Relaxed structures: R-3m TlErS2(0001) on Pm-3m BaSnO3(100)

6 cells of TlErS2(0001) on 5 of BaSnO3(100), with [11-20] along [010]; the film is strained by +4.5% and +0.6% in the plane and −1.8% along its normal. The learned potential PET-MAD placed the film on the substrate, for up to three pairs of terminations. DFT then relaxed up to 6 Å on each side of the interface, with the rest of the substrate held and the rest of the film rigid, and the same atoms of each slab alone.

The interface (25 Ba, 18 Er, 75 O, 36 S, 25 Sn and 18 Tl atoms), relaxed in r2SCAN+rVV10:
197
Lattice="4.1233 0 0 0 20.6164 0 0 0 56" pbc="T T F"
O 2.059 2.06 6.833
O 2.059 6.183 6.833
O 2.059 10.307 6.833
O 2.059 14.43 6.833
O 2.059 18.553 6.833
Ba 0.001 -0.001 6.957
Ba 0.001 4.122 6.957
Ba 0.001 8.245 6.957
Ba 0.001 12.369 6.957
Ba 0.001 16.492 6.957
O 2.062 -0.002 8.893
O 0 2.06 8.893
Sn 2.061 2.059 8.872
O 2.062 4.122 8.893
O 0 6.183 8.893
Sn 2.061 6.183 8.872
O 2.062 8.245 8.893
O 0 10.307 8.893
Sn 2.061 10.306 8.872
O 2.062 12.368 8.893
O 0 14.43 8.893
Sn 2.061 14.429 8.872
O 2.062 16.491 8.893
O 0 18.553 8.893
Sn 2.061 18.552 8.872
O 2.061 2.062 10.943
O 2.061 6.185 10.943
O 2.061 10.309 10.943
O 2.061 14.432 10.943
O 2.061 18.555 10.943
Ba 4.121 4.12 10.972
Ba 4.121 8.244 10.972
Ba 4.121 12.367 10.972
Ba 4.121 16.49 10.972
Ba 4.121 20.614 10.972
O 2.062 0 13.006
O 0 2.062 13.006
Sn 2.062 2.062 13.006
O 2.062 4.123 13.006
O 0 6.185 13.006
Sn 2.062 6.185 13.006
O 2.062 8.246 13.006
O 0 10.308 13.006
Sn 2.062 10.308 13.006
O 2.062 12.37 13.006
O 0 14.431 13.006
Sn 2.062 14.431 13.006
O 2.062 16.493 13.006
O 0 18.555 13.006
Sn 2.062 18.555 13.006
Ba 0 0 15.067
O 2.062 2.062 15.067
Ba 0 4.123 15.067
O 2.062 6.185 15.067
Ba 0 8.246 15.067
O 2.062 10.308 15.067
Ba 0 12.37 15.067
O 2.062 14.431 15.067
Ba 0 16.493 15.067
O 2.062 18.555 15.067
O 2.062 0 17.129
O 0 2.062 17.129
Sn 2.062 2.062 17.129
O 2.062 4.123 17.129
O 0 6.185 17.129
Sn 2.062 6.185 17.129
O 2.062 8.246 17.129
O 0 10.308 17.129
Sn 2.062 10.308 17.129
O 2.062 12.37 17.129
O 0 14.431 17.129
Sn 2.062 14.431 17.129
O 2.062 16.493 17.129
O 0 18.555 17.129
Sn 2.062 18.555 17.129
Ba 0 0 19.191
O 2.062 2.062 19.191
Ba 0 4.123 19.191
O 2.062 6.185 19.191
Ba 0 8.246 19.191
O 2.062 10.308 19.191
Ba 0 12.37 19.191
O 2.062 14.431 19.191
Ba 0 16.493 19.191
O 2.062 18.555 19.191
O 2.062 4.121 21.238
O 0 6.187 21.244
Sn 2.062 6.179 21.238
O 0 10.314 21.249
Sn 2.062 10.307 21.24
O 2.062 0.002 21.275
O 0 2.054 21.261
Sn 2.062 2.065 21.251
O 2.062 8.244 21.258
O 2.062 12.373 21.262
O 0 14.433 21.27
Sn 2.062 14.432 21.25
O 2.062 16.492 21.272
O 0 18.551 21.266
Sn 2.062 18.557 21.255
O 2.062 2.111 23.319
Ba 0.001 4.118 23.349
O 2.062 6.145 23.289
Ba 0.001 8.236 23.32
O 2.062 10.334 23.293
Ba 0.001 12.35 23.342
O 2.062 14.426 23.325
O 2.062 18.523 23.322
Ba 0.001 0.023 23.36
Ba 0.001 16.506 23.36
O 2.063 0.029 25.298
O 0.001 6.174 25.327
Sn 2.063 6.205 25.308
O 2.063 8.227 25.287
O 0.001 10.298 25.335
Sn 2.063 10.251 25.32
Sn 2.063 14.406 25.348
O 0.001 2.118 25.387
Sn 2.063 2.068 25.362
O 0.001 18.516 25.428
Sn 2.063 18.608 25.357
O 2.063 4.146 25.482
O 2.063 12.327 25.468
O 0.001 14.42 25.457
O 2.063 16.501 25.497
Tl 0.004 16.514 27.569
Tl 0.006 4.505 27.741
Tl 0.004 12.024 27.676
S 2.069 10.645 29.624
S 0.008 7.068 29.687
S 0.009 0.301 29.76
S 2.07 3.669 29.795
S 0.009 14.087 29.796
S 2.069 17.439 29.795
Er 0.008 9.418 30.989
Er 2.07 19.816 31.042
Er 2.07 6.033 31.103
Er 2.07 12.895 31.137
Er 0.008 2.528 31.171
Er 0.008 16.376 31.226
S 2.07 8.373 32.511
S 0.008 11.724 32.546
S 2.07 1.445 32.649
S 0.008 4.893 32.621
S 0.009 18.668 32.629
S 2.07 15.194 32.651
Tl 0.011 0.351 34.72
Tl 2.072 3.787 34.72
Tl 0.011 7.223 34.72
Tl 2.072 10.659 34.72
Tl 0.011 14.095 34.72
Tl 2.072 17.532 34.72
S 0.004 2.622 36.956
S 2.066 6.058 36.956
S 0.004 9.494 36.956
S 2.066 12.931 36.956
S 0.004 16.366 36.956
S 2.066 19.803 36.956
Er 2.067 1.494 38.39
Er 0.005 4.929 38.39
Er 2.067 8.366 38.39
Er 0.005 11.802 38.39
Er 2.067 15.238 38.39
Er 0.005 18.674 38.39
S 0.005 0.363 39.827
S 2.067 3.799 39.827
S 0.005 7.235 39.827
S 2.067 10.671 39.827
S 0.005 14.107 39.827
S 2.067 17.543 39.827
Tl 0.011 2.642 42.055
Tl 2.072 6.078 42.055
Tl 0.011 9.514 42.055
Tl 2.072 12.95 42.055
Tl 0.011 16.386 42.055
Tl 2.072 19.822 42.055
S 2.064 1.503 44.289
S 0.003 5.016 44.263
S 2.064 8.375 44.289
S 0.003 11.888 44.263
S 2.064 15.247 44.289
S 0.003 18.76 44.263
Er 2.063 3.831 45.713
Er 2.063 10.703 45.713
Er 2.063 17.575 45.713
Er 0.002 0.428 45.79
Er 0.002 7.3 45.79
Er 0.002 14.173 45.79
S 0.003 2.76 47.185
S 0.003 9.632 47.185
S 0.003 16.504 47.185
S 2.065 6.11 47.259
S 2.065 12.982 47.259
S 2.065 19.854 47.259
Tl 0.004 4.915 49.118
Tl 0.004 11.787 49.118
Tl 0.004 18.659 49.118

The strained slab of R-3m TlErS2(0001) alone (18 Er, 36 S and 18 Tl atoms), relaxed in r2SCAN+rVV10:
72
Lattice="4.1233 0 0 0 20.6164 0 0 0 34.56" pbc="T T F"
Tl 0.013 4.932 6.652
Tl 0.014 11.804 6.652
Tl 0.013 18.676 6.652
S 0.013 0.226 8.545
S 2.075 3.738 8.475
S 0.013 7.098 8.545
S 2.075 10.61 8.475
S 0.013 13.97 8.545
S 2.074 17.482 8.476
Er 0.013 2.551 9.92
Er 0.013 9.423 9.92
Er 0.013 16.295 9.92
Er 2.075 6.018 9.969
Er 2.075 12.89 9.969
Er 2.074 19.762 9.969
S 2.075 1.473 11.368
S 0.013 4.842 11.395
S 2.075 8.345 11.368
S 0.013 11.714 11.395
S 2.075 15.217 11.368
S 0.013 18.586 11.395
Tl 0.015 0.342 13.612
Tl 2.077 3.778 13.612
Tl 0.015 7.214 13.612
Tl 2.077 10.65 13.612
Tl 0.015 14.086 13.612
Tl 2.077 17.522 13.612
S 0.009 2.613 15.849
S 2.071 6.049 15.849
S 0.009 9.485 15.849
S 2.071 12.921 15.849
S 0.009 16.357 15.849
S 2.071 19.793 15.849
Er 2.072 1.484 17.282
Er 0.01 4.92 17.282
Er 2.072 8.356 17.282
Er 0.01 11.792 17.282
Er 2.072 15.228 17.282
Er 0.01 18.664 17.282
S 0.01 0.353 18.72
S 2.071 3.789 18.72
S 0.01 7.225 18.72
S 2.071 10.662 18.72
S 0.01 14.098 18.72
S 2.071 17.534 18.72
Tl 0.015 2.633 20.948
Tl 2.077 6.069 20.948
Tl 0.015 9.505 20.948
Tl 2.077 12.941 20.948
Tl 0.015 16.377 20.948
Tl 2.077 19.813 20.948
S 2.069 1.493 23.181
S 0.007 5.006 23.155
S 2.069 8.365 23.181
S 0.007 11.878 23.155
S 2.069 15.238 23.181
S 0.007 18.75 23.155
Er 2.068 3.822 24.606
Er 2.068 10.694 24.606
Er 2.068 17.566 24.606
Er 0.007 0.419 24.682
Er 0.007 7.291 24.682
Er 0.007 14.163 24.682
S 0.008 2.751 26.077
S 0.008 9.623 26.077
S 0.008 16.495 26.077
S 2.07 6.101 26.152
S 2.07 12.973 26.152
S 2.07 19.845 26.152
Tl 0.009 4.905 28.011
Tl 0.009 11.777 28.011
Tl 0.009 18.649 28.011

The interface (25 Ba, 18 Er, 75 O, 36 S, 25 Sn and 18 Tl atoms), relaxed in r2SCAN+rVV10:
197
Lattice="4.1233 0 0 0 20.6164 0 0 0 56" pbc="T T F"
O 2.064 -0.002 6.695
Sn 2.06 2.06 6.714
O 4.122 2.059 6.695
O 2.064 4.122 6.695
Sn 2.06 6.184 6.714
O 4.122 6.182 6.695
O 2.064 8.245 6.695
Sn 2.06 10.307 6.714
O 4.122 10.306 6.695
O 2.064 12.368 6.695
Sn 2.06 14.43 6.714
O 4.122 14.429 6.695
O 2.064 16.491 6.695
Sn 2.06 18.553 6.714
O 4.122 18.552 6.695
O 2.062 2.061 8.74
Ba 4.122 4.12 8.686
O 2.062 6.184 8.74
Ba 4.122 8.243 8.686
O 2.062 10.307 8.74
Ba 4.122 12.366 8.686
O 2.062 14.43 8.74
Ba 4.122 16.49 8.686
O 2.062 18.554 8.74
Ba 4.122 20.613 8.686
O 2.064 -0.002 10.797
O 0.001 2.061 10.796
Sn 2.062 2.06 10.802
O 2.064 4.122 10.797
O 0.001 6.184 10.796
Sn 2.062 6.183 10.802
O 2.064 8.245 10.797
O 0.001 10.308 10.796
Sn 2.062 10.306 10.802
O 2.064 12.368 10.797
O 0.001 14.431 10.796
Sn 2.062 14.43 10.802
O 2.064 16.491 10.797
O 0.001 18.554 10.796
Sn 2.062 18.553 10.802
Ba 0 0 12.856
O 2.062 2.062 12.856
Ba 0 4.123 12.856
O 2.062 6.185 12.856
Ba 0 8.246 12.856
O 2.062 10.308 12.856
Ba 0 12.37 12.856
O 2.062 14.431 12.856
Ba 0 16.493 12.856
O 2.062 18.555 12.856
O 2.062 0 14.918
O 0 2.062 14.918
Sn 2.062 2.062 14.918
O 2.062 4.123 14.918
O 0 6.185 14.918
Sn 2.062 6.185 14.918
O 2.062 8.246 14.918
O 0 10.308 14.918
Sn 2.062 10.308 14.918
O 2.062 12.37 14.918
O 0 14.431 14.918
Sn 2.062 14.431 14.918
O 2.062 16.493 14.918
O 0 18.555 14.918
Sn 2.062 18.555 14.918
Ba 0 0 16.98
O 2.062 2.062 16.98
Ba 0 4.123 16.98
O 2.062 6.185 16.98
Ba 0 8.246 16.98
O 2.062 10.308 16.98
Ba 0 12.37 16.98
O 2.062 14.431 16.98
Ba 0 16.493 16.98
O 2.062 18.555 16.98
O 2.062 0 19.041
O 0 2.062 19.041
Sn 2.062 2.062 19.041
O 2.062 4.123 19.041
O 0 6.185 19.041
Sn 2.062 6.185 19.041
O 2.062 8.246 19.041
O 0 10.308 19.041
Sn 2.062 10.308 19.041
O 2.062 12.37 19.041
O 0 14.431 19.041
Sn 2.062 14.431 19.041
O 2.062 16.493 19.041
O 0 18.555 19.041
Sn 2.062 18.555 19.041
Ba 4.122 0.013 21.083
O 2.063 2.059 21.108
Ba 4.122 4.115 21.086
O 2.059 6.175 21.092
Ba 4.12 8.252 21.072
O 2.058 10.321 21.101
Ba 4.121 12.371 21.092
O 2.06 14.426 21.108
Ba 4.121 16.48 21.079
O 2.059 18.559 21.095
O 4.117 6.178 23.128
O 2.052 8.246 23.116
O 2.054 16.489 23.146
O 4.117 18.558 23.128
O 2.057 0.007 23.166
O 0.001 2.056 23.183
Sn 2.062 2.068 23.196
O 2.057 4.119 23.157
Sn 2.055 6.178 23.154
Sn 2.054 10.31 23.179
O 4.117 10.309 23.152
O 2.055 12.369 23.176
Sn 2.057 14.424 23.196
O 4.12 14.435 23.176
Sn 2.055 18.558 23.152
Ba 4.095 8.209 25.034
Ba 4.122 4.185 25.14
Ba 4.104 16.551 25.067
Ba 4.105 20.55 25.103
O 2.077 2.085 25.246
O 2.057 6.191 25.183
O 2.059 10.298 25.218
Ba 4.112 12.334 25.153
O 2.066 14.426 25.245
O 2.058 18.552 25.18
Tl 1.849 1.65 27.888
Tl 1.877 15.279 27.927
Tl 1.901 8.67 27.978
S 1.817 3.889 29.745
S 3.898 7.399 29.734
S 3.868 0.465 29.776
S 1.825 10.779 29.823
S 3.885 14.204 29.763
S 1.815 17.627 29.816
Er 3.876 2.781 31.193
Er 1.828 6.188 31.162
Er 3.888 9.659 31.248
Er 1.824 13.075 31.238
Er 3.878 16.555 31.215
Er 1.811 19.934 31.202
S 1.813 1.646 32.644
S 3.885 5.114 32.6
S 1.825 8.487 32.648
S 3.884 11.976 32.662
S 1.817 15.365 32.657
S 3.873 18.845 32.664
Tl 3.873 0.551 34.874
Tl 1.812 3.988 34.874
Tl 3.873 7.424 34.874
Tl 1.812 10.86 34.874
Tl 3.873 14.296 34.874
Tl 1.812 17.732 34.874
S 3.867 2.822 37.111
S 1.806 6.259 37.111
S 3.867 9.695 37.111
S 1.806 13.131 37.111
S 3.867 16.567 37.111
S 1.806 20.003 37.111
Er 1.806 1.694 38.544
Er 3.868 5.13 38.544
Er 1.806 8.566 38.544
Er 3.868 12.002 38.544
Er 1.806 15.438 38.544
Er 3.868 18.874 38.544
S 3.868 0.563 39.982
S 1.806 3.999 39.982
S 3.868 7.435 39.982
S 1.806 10.871 39.982
S 3.868 14.307 39.982
S 1.806 17.743 39.982
Tl 3.873 2.842 42.209
Tl 1.812 6.278 42.209
Tl 3.873 9.714 42.209
Tl 1.812 13.15 42.209
Tl 3.873 16.587 42.209
Tl 1.812 20.023 42.209
S 1.804 1.78 44.417
S 3.865 5.139 44.443
S 1.804 8.652 44.417
S 3.865 12.011 44.443
S 1.804 15.524 44.417
S 3.865 18.883 44.443
Er 3.864 0.595 45.867
Er 1.803 4.065 45.944
Er 3.864 7.467 45.867
Er 1.803 10.937 45.944
Er 3.864 14.34 45.867
Er 1.803 17.809 45.944
S 1.804 6.396 47.339
S 1.804 13.268 47.339
S 1.804 20.14 47.339
S 3.866 2.874 47.414
S 3.866 9.746 47.414
S 3.866 16.619 47.414
Tl 1.805 1.679 49.272
Tl 1.805 8.551 49.272
Tl 1.805 15.423 49.272
